Relaxed surfaces of BiAlMo2Nb4 (Pmmm)

Miller indices refer to the conventional cell with roughly a = 5.2 Å, b = 5.2 Å, c = 5.2 Å. A slab's termination, or an adsorbate's site, needn't be the most stable one. Unless it was free, the lattice is the bulk crystal's, which may come from another functional.

A (010) slab (3 Al, 3 Bi, 6 Mo and 12 Nb atoms), relaxed in r2SCAN with the first 8 atoms held:
24
Lattice="5.2169 0 0 0 5.1923 0 0 0 29.0338" pbc="T T F"
Nb 2.608 0 12.587
Nb 0 1.336 13.849
Al 2.608 2.596 13.849
Nb 0 3.857 13.849
Nb 2.608 0 15.111
Bi 0 0 16.447
Mo 1.377 2.596 16.447
Mo 3.84 2.596 16.447
Nb 2.608 0 7.437
Nb 0 1.277 8.67
Al 2.608 2.596 8.691
Nb 0 3.916 8.67
Nb 2.608 0 9.869
Mo 1.381 2.596 11.237
Mo 3.836 2.596 11.237
Bi 0 0 11.273
Nb 2.608 0 17.765
Al 2.608 2.596 18.918
Nb 0 1.317 19.104
Nb 0 3.876 19.104
Nb 2.608 0 20.451
Mo 1.455 2.596 21.336
Mo 3.762 2.596 21.336
Bi 0 0 21.978

A (001) slab (6 Al, 6 Bi, 12 Mo and 24 Nb atoms), relaxed in r2SCAN with the first 16 atoms held:
48
Lattice="5.2169 0 0 0 10.3935 0 0 0 29.0213" pbc="T T F"
Nb 0 2.598 12.582
Nb 0 7.795 12.582
Mo 1.377 0 13.843
Mo 3.84 0 13.843
Al 2.608 2.598 13.843
Mo 1.377 5.197 13.843
Mo 3.84 5.197 13.843
Al 2.608 7.795 13.843
Nb 0 2.598 15.103
Nb 0 7.795 15.103
Bi 0 0 16.439
Nb 2.608 1.336 16.439
Nb 2.608 3.86 16.439
Bi 0 5.197 16.439
Nb 2.608 6.533 16.439
Nb 2.608 9.057 16.439
Nb 0 3.519 7.334
Nb 0 6.874 7.334
Al 2.608 2.634 8.622
Al 2.608 7.76 8.622
Mo 1.335 5.197 8.749
Mo 3.882 5.197 8.749
Mo 1.477 0 8.792
Mo 3.739 0 8.792
Nb 0 2.546 9.76
Nb 0 7.847 9.76
Nb 2.608 1.337 11.238
Nb 2.608 9.056 11.238
Bi 0 0 11.295
Nb 2.608 3.864 11.275
Bi 0 5.197 11.283
Nb 2.608 6.529 11.275
Nb 0 2.608 17.789
Nb 0 7.786 17.789
Al 2.608 2.595 18.942
Al 2.608 7.798 18.942
Mo 1.3 0 19.102
Mo 3.917 0 19.102
Mo 1.303 5.197 19.102
Mo 3.913 5.197 19.102
Nb 0 2.591 20.345
Nb 0 7.802 20.345
Nb 2.608 3.884 21.349
Nb 2.608 6.51 21.349
Nb 2.608 1.316 21.353
Nb 2.608 9.078 21.353
Bi 0 0 22.006
Bi 0 5.197 21.998

A (100) slab (3 Al, 3 Bi, 6 Mo and 12 Nb atoms), relaxed in r2SCAN with the first 8 atoms held:
24
Lattice="5.1967 0 0 0 5.1923 0 0 0 29.0541" pbc="T T F"
Bi 0 0 12.607
Nb 2.598 1.336 12.607
Nb 2.598 3.857 12.607
Mo 0 2.596 13.983
Nb 1.336 0 15.215
Nb 3.86 0 15.215
Al 2.598 2.596 15.215
Mo 0 2.596 16.447
Bi 0 0 6.987
Nb 2.598 1.372 7.659
Nb 2.598 3.82 7.659
Mo 0 2.596 8.794
Nb 1.304 0 9.921
Nb 3.893 0 9.921
Al 2.598 2.596 10.107
Mo 0 2.596 11.204
Bi 0 0 17.813
Nb 2.598 1.336 17.86
Nb 2.598 3.856 17.86
Mo 0 2.596 19.224
Nb 1.271 0 20.447
Nb 3.925 0 20.447
Al 2.598 2.596 20.485
Mo 0 2.596 21.506

A (111) slab (8 Al, 8 Bi, 16 Mo and 32 Nb atoms), relaxed in r2SCAN:
64
Lattice="7.3462 0 0 0.0063 12.7605 0 0 0 26.7934" pbc="T T F"
Al 7.229 12.759 7.763
Nb 6.812 5.64 8.23
Nb 3.107 11.997 8.218
Nb 6.338 2.919 8.346
Nb 2.751 9.268 8.356
Mo 5.351 10.689 8.448
Mo 1.61 4.263 8.464
Bi 7.315 8.481 8.546
Bi 3.593 2.106 8.599
Nb 0.836 1.745 9.63
Nb 4.666 4.811 9.622
Nb 4.502 8.101 9.625
Nb 1.04 11.138 9.603
Mo 1.753 6.272 9.727
Mo 5.398 12.713 9.701
Al 7.288 4.271 10.596
Al 3.651 10.639 10.583
Nb 2.777 0.553 11.14
Nb 2.749 3.717 11.128
Nb 6.452 6.955 11.097
Mo 1.785 8.639 11.146
Nb 6.422 10.085 11.096
Mo 5.442 2.259 11.152
Bi 7.335 0.022 11.855
Bi 3.671 6.416 11.888
Nb 0.962 2.671 12.65
Mo 5.478 4.241 12.646
Nb 0.891 5.932 12.636
Mo 1.823 10.613 12.649
Nb 4.559 12.312 12.645
Nb 4.635 9.061 12.655
Al 3.666 2.168 13.41
Al 7.344 8.55 13.383
Mo 1.84 0.106 14.144
Nb 6.375 1.657 14.138
Mo 5.532 6.478 14.148
Nb 2.702 8.048 14.144
Nb 6.458 11.167 14.148
Nb 2.773 4.787 14.157
Bi 7.339 4.302 14.906
Bi 3.675 10.697 14.938
Mo 1.879 2.08 15.647
Mo 5.567 8.46 15.642
Nb 4.588 0.634 15.697
Nb 4.558 3.764 15.696
Nb 0.915 7.002 15.665
Nb 0.886 10.166 15.653
Al 0.013 0.08 16.21
Al 3.722 6.448 16.198
Mo 1.911 4.447 17.066
Mo 5.618 10.766 17.093
Nb 6.508 2.617 17.169
Nb 6.344 5.908 17.171
Nb 2.827 8.974 17.163
Nb 2.63 12.342 17.19
Bi 3.695 2.238 18.248
Bi 0.071 8.613 18.195
Mo 5.659 0.03 18.345
Mo 2.054 6.456 18.33
Nb 0.913 1.451 18.437
Nb 4.672 7.8 18.447
Nb 4.198 5.079 18.564
Nb 0.563 11.483 18.575
Al 3.787 10.72 19.031
